Relaxed structures: NaNbO3/AgNbO3 on SrTiO3(001)

Each layer is strained to the substrate's lattice, and an alloy is one ordered cell. In a superlattice, the layers' middles were held while the interfaces relaxed.

Bulk NaNbO3, strained in its (001) plane, started from a⁻a⁻c⁻ tilts (NaNbO3), relaxed in r2SCAN:
{"group": "C2/c", "cell": {"a": 9.499, "b": 5.524, "c": 5.524, "beta": 125.55}, "sites": [["Na", "4e", 0, 0.2613, 0.75], ["Nb", "4d", 0.25, 0.25, 0.5], ["O", "4e", 0, 0.1689, 0.25], ["O", "8f", 0.2074, 0.4996, 0.207]]}

A superlattice of the two layers (11 Ag, 13 Na, 24 Nb and 72 O atoms), relaxed in r2SCAN:
120
Lattice="5.524 0 0 0 5.524 0 0 0 46.9401" pbc="T T T"
Nb 5.502 0.138 0.004
Nb 2.785 2.9 0.004
O 3.885 1.113 0.209
O 4.401 3.875 0.209
O 0.308 0.06 1.978
Ag 5.519 2.681 1.969
O 2.453 2.822 1.978
Ag 2.766 5.443 1.969
O 3.913 1.147 3.736
O 4.372 3.91 3.735
Nb 2.728 2.604 3.948
Nb 0.032 5.365 3.948
O 1.129 1.613 4.167
O 1.631 4.375 4.167
Ag 2.798 0.002 5.936
O 3.041 2.704 5.921
Ag 5.486 2.763 5.936
O 5.244 5.466 5.921
O 1.154 1.606 7.698
O 1.608 4.368 7.698
Nb 0 0 7.897
Nb 2.762 2.762 7.897
O 3.916 1.156 8.097
O 4.37 3.918 8.097
O 0.277 0.057 9.871
Ag 0.002 2.713 9.871
O 2.485 2.819 9.871
Ag 2.76 5.475 9.871
O 3.916 1.156 11.646
O 4.37 3.918 11.646
Nb 0 0 11.846
Nb 2.762 2.762 11.846
O 1.154 1.606 12.045
O 1.608 4.368 12.045
Ag 2.764 0.049 13.82
O 3.039 2.705 13.82
Ag 5.522 2.811 13.82
O 5.247 5.467 13.82
O 1.129 1.627 15.575
O 1.631 4.39 15.596
Nb 2.729 2.624 15.792
Nb 0.023 5.388 15.8
O 3.914 1.162 15.998
O 4.368 3.925 16.013
O 0.288 0.096 17.768
Ag 0.002 2.698 17.774
O 2.459 2.807 17.768
Ag 2.758 5.473 17.773
O 4.387 3.913 19.495
O 3.884 1.132 19.568
Nb 5.495 0.146 19.748
Nb 2.784 2.916 19.735
O 1.183 1.578 20.012
O 1.611 4.369 19.97
Na 2.76 0.145 21.677
O 3.094 2.749 21.697
Ag 0.002 2.856 21.712
O 5.191 5.433 21.699
O 1.166 1.629 23.398
O 1.647 4.429 23.446
Nb 2.751 2.658 23.661
Nb 0.035 5.399 23.66
O 3.934 1.205 23.893
O 4.353 3.975 23.976
O 0.367 0.113 25.597
Na 0.003 2.62 25.578
O 2.386 2.82 25.598
Na 2.774 5.406 25.565
O 3.911 1.144 27.271
O 4.366 3.909 27.253
Nb 5.5 0.135 27.544
Nb 2.795 2.893 27.54
O 1.153 1.583 27.831
O 1.598 4.342 27.805
Na 2.726 0.192 29.473
O 3.149 2.676 29.476
Na 0.04 2.956 29.482
O 5.135 5.426 29.478
O 1.196 1.564 31.139
O 1.566 4.326 31.139
Nb 0 0 31.418
Nb 2.762 2.762 31.418
O 3.958 1.198 31.698
O 4.328 3.96 31.698
O 0.389 0.071 33.359
Na 5.499 2.634 33.359
O 2.373 2.833 33.359
Na 2.787 5.396 33.359
O 3.958 1.198 35.02
O 4.328 3.96 35.02
Nb 0 0 35.299
Nb 2.762 2.762 35.299
O 1.196 1.564 35.578
O 1.566 4.326 35.578
Na 2.737 0.128 37.239
O 3.151 2.691 37.239
Na 0.025 2.89 37.239
O 5.135 5.453 37.239
O 1.172 1.564 38.899
O 1.59 4.326 38.9
Nb 5.5 0.119 39.177
Nb 2.786 2.881 39.177
O 3.923 1.148 39.458
O 4.362 3.91 39.458
O 0.38 0.085 41.121
O 2.381 2.846 41.121
Na 5.51 2.626 41.151
Na 2.775 5.389 41.151
O 3.928 1.2 42.794
O 4.356 3.962 42.793
Nb 2.735 2.654 43.059
Nb 0.024 5.415 43.059
O 1.153 1.63 43.33
O 1.608 4.392 43.33
Na 2.758 0.152 45.025
O 3.122 2.691 45.005
Na 0.003 2.914 45.026
O 5.164 5.452 45.006
O 1.171 1.568 46.66
O 1.59 4.33 46.66
